Relaxed point defects in KScSe2 (R-3m)

Each is one defect in a periodic cell, named by the atoms that it adds and removes. Nearby atoms may have rearranged, and its site needn't be the most stable one. Unless it was free, the lattice is the bulk crystal's, which may come from another functional.

As in place of one Se atom (AsK12Sc12Se23, charge +3), relaxed in HSE06:
48
Lattice="-7.9908 2.3067 -7.5553 -1.9977 -8.0736 -7.5553 -9.9885 1.1534 7.5553" pbc="T T T"
Sc -10.187 -3.185 -11.443
As -9.567 -5.998 -10.883
Se -5.845 -5.782 -9.775
Se -8.107 -2.4 -9.847
Se -12.034 -2.327 -9.836
K -10.021 -1.115 -7.563
K -6.023 -1.132 -7.561
K -16.023 -4.634 -7.53
K -12.028 -4.586 -7.488
K -7.95 -4.627 -7.508
K -14.048 -1.232 -7.529
Se -8.032 -6.922 -5.251
Se -4.095 -6.855 -5.286
Se -12.13 -0.031 -5.319
Se -14.038 -3.453 -5.205
Se -9.969 -3.381 -5.248
Se -6.049 -3.38 -5.226
Se -18.162 -3.648 -4.967
Se -7.955 0.303 -4.988
Sc -10.386 1.189 -3.919
Sc -13.819 -5.779 -3.779
Sc -9.991 -5.749 -3.792
Sc -6.076 -5.722 -3.816
Sc -3.963 -2.376 -3.773
Sc -11.998 -2.304 -3.773
Sc -14.094 1.166 -3.763
Sc -8.017 -2.351 -3.684
Sc -5.35 0.811 -3.682
Sc -15.932 -2.281 -3.639
Se -11.952 -4.562 -2.304
Se -8.025 -4.61 -2.273
Se -1.994 -1.168 -2.32
Se -13.985 -1.124 -2.274
Se -9.975 -1.005 -2.348
Se -16.01 2.325 -2.28
Se -12.042 2.369 -2.299
Se -5.927 -1.26 -2.244
K -12.062 -6.843 -0.051
K -11.897 0.015 -0.098
K -13.986 -3.376 0.023
K -10.008 -3.404 -0.043
K -7.951 -0.095 0.046
K -3.993 -0.017 0.018
Se -11.967 -2.232 2.232
Se -13.743 1.011 2.181
Se -8.053 -2.391 2.346
Se -9.932 1.13 2.284
Sc -9.982 -1.15 3.824

As in place of one Se atom (AsK12Sc12Se23, charge +1), relaxed in HSE06:
48
Lattice="-7.9908 2.3067 -7.5553 -1.9977 -8.0736 -7.5553 -9.9885 1.1534 7.5553" pbc="T T T"
Se -8.335 -4.813 -12.31
Sc -10.198 -3.155 -11.302
As -9.689 -5.596 -10.311
Se -5.932 -5.831 -9.849
Se -12.092 -2.241 -9.804
Se -8.015 -2.223 -9.849
K -15.969 -4.642 -7.581
K -11.981 -4.583 -7.561
K -7.951 -4.59 -7.591
K -9.995 -1.14 -7.553
K -14.035 -1.184 -7.49
K -8.017 2.292 -7.547
Se -8.01 -6.93 -5.273
Se -4.045 -6.834 -5.295
Se -10.006 -3.473 -5.272
Se -5.994 -3.462 -5.255
Se -7.941 -0.086 -5.295
Se -11.995 -0.006 -5.277
Se -14.052 -3.456 -5.23
Sc -9.951 1.175 -3.922
Sc -13.938 -5.765 -3.765
Sc -9.991 -5.769 -3.786
Sc -6.044 -5.77 -3.813
Sc -11.974 -2.304 -3.792
Sc -8.017 -2.348 -3.813
Sc -3.992 -2.304 -3.792
Sc -13.975 1.162 -3.792
Sc -5.835 0.817 -3.746
Sc -15.972 -2.303 -3.649
Se -11.962 -4.599 -2.303
Se -8.015 -4.626 -2.299
Se -13.969 -1.144 -2.302
Se -9.954 -1.089 -2.343
Se -1.992 -1.15 -2.318
Se -15.957 2.319 -2.303
Se -11.915 2.304 -2.343
Se -5.989 -1.278 -2.247
K -11.94 0.027 -0.062
K -13.984 -3.439 -0.023
K -10.007 -3.435 -0.026
K -15.964 -0.012 -0.022
K -7.962 -0.014 -0.003
K -3.987 -0.013 0.004
Se -8.021 -2.37 2.324
Se -11.987 -2.218 2.253
Se -13.907 1.11 2.253
Se -9.963 1.166 2.276
Sc -9.963 -1.117 3.791

As in place of one Se atom (AsK12Sc12Se23, atomic moments summing to 0.5 μB), relaxed in HSE06:
48
Lattice="-7.9908 2.3067 -7.5553 -1.9977 -8.0736 -7.5553 -9.9885 1.1534 7.5553" pbc="T T T"
Sc -10.048 -3.361 -11.319
As -9.953 -5.749 -9.972
Se -5.959 -5.78 -9.859
Se -7.985 -2.272 -9.859
Se -12.025 -2.276 -9.848
K -11.99 -4.588 -7.567
K -7.967 -4.6 -7.578
K -9.99 -1.153 -7.562
K -15.999 -4.613 -7.544
K -14.007 -1.166 -7.546
Se -7.994 -6.92 -5.262
Se -4.002 -6.895 -5.266
Se -9.99 -3.464 -5.262
Se -5.995 -3.462 -5.258
Se -12.009 -0.014 -5.279
Se -7.971 -0.021 -5.268
Se -13.997 -3.459 -5.25
Se -18.053 -3.503 -5.146
Sc -13.97 -5.766 -3.78
Sc -9.988 -5.767 -3.784
Sc -6.005 -5.766 -3.79
Sc -15.989 -2.313 -3.757
Sc -11.978 -2.301 -3.789
Sc -7.996 -2.316 -3.791
Sc -3.992 -2.305 -3.788
Sc -5.938 1.052 -3.764
Sc -13.975 1.156 -3.789
Sc -9.99 1.152 -3.827
Se -11.976 -4.608 -2.31
Se -7.998 -4.618 -2.307
Se -13.979 -1.151 -2.316
Se -5.986 -1.202 -2.293
Se -9.979 -1.146 -2.313
Se -1.99 -1.149 -2.311
Se -15.972 2.312 -2.311
Se -11.976 2.312 -2.315
K -9.996 -3.476 0.011
K -13.978 -3.449 -0.01
K -15.968 -0.002 -0.01
K -11.967 0.012 -0.028
K -7.971 -0.016 -0.01
K -3.995 -0.003 -0.006
K -0.003 -0.002 -0.001
Se -11.989 -2.266 2.285
Se -7.996 -2.32 2.305
Se -13.949 1.129 2.285
Se -9.977 1.159 2.287
Sc -9.98 -1.143 3.776

As in place of one Se atom (AsK12Sc12Se23, charge +2, atomic moments summing to 0.5 μB), relaxed in HSE06:
48
Lattice="-7.9908 2.3067 -7.5553 -1.9977 -8.0736 -7.5553 -9.9885 1.1534 7.5553" pbc="T T T"
Se -8.247 -4.76 -12.439
Sc -10.159 -3.062 -11.362
As -9.555 -5.517 -10.507
Se -8.035 -2.264 -9.85
Se -5.978 -5.825 -9.849
Se -12.058 -2.247 -9.818
K -15.974 -4.641 -7.586
K -5.997 -1.16 -7.565
K -12.015 -4.566 -7.529
K -7.94 -4.583 -7.528
K -14.049 -1.191 -7.523
K -9.984 -1.128 -7.548
Se -7.998 -6.934 -5.267
Se -10.003 -3.459 -5.267
Se -12.055 -0.04 -5.303
Se -3.984 -6.89 -5.216
Se -14.053 -3.456 -5.225
Se -5.988 -3.457 -5.249
Se -7.958 -0.004 -5.213
Sc -10.141 1.068 -3.949
Sc -13.925 -5.772 -3.768
Sc -9.982 -5.763 -3.79
Sc -6.039 -5.763 -3.799
Sc -11.995 -2.337 -3.778
Sc -8.011 -2.347 -3.798
Sc -3.985 -2.301 -3.786
Sc -5.732 0.808 -3.804
Sc -14.015 1.161 -3.779
Sc -15.946 -2.287 -3.655
Se -11.971 -4.607 -2.3
Se -8.008 -4.623 -2.298
Se -5.976 -1.245 -2.262
Se -13.973 -1.147 -2.288
Se -9.964 -1.095 -2.341
Se -1.992 -1.149 -2.318
Se -15.968 2.317 -2.301
Se -11.925 2.299 -2.342
K -11.927 0.035 -0.086
K -13.991 -3.459 -0.011
K -10.008 -3.44 -0.032
K -7.965 -0.047 0.026
K -3.972 -0.009 0.007
K -0.027 -0.016 -0.008
Se -11.978 -2.169 2.214
Se -13.86 1.092 2.215
Se -8.022 -2.369 2.33
Se -9.954 1.173 2.279
Sc -9.964 -1.1 3.786
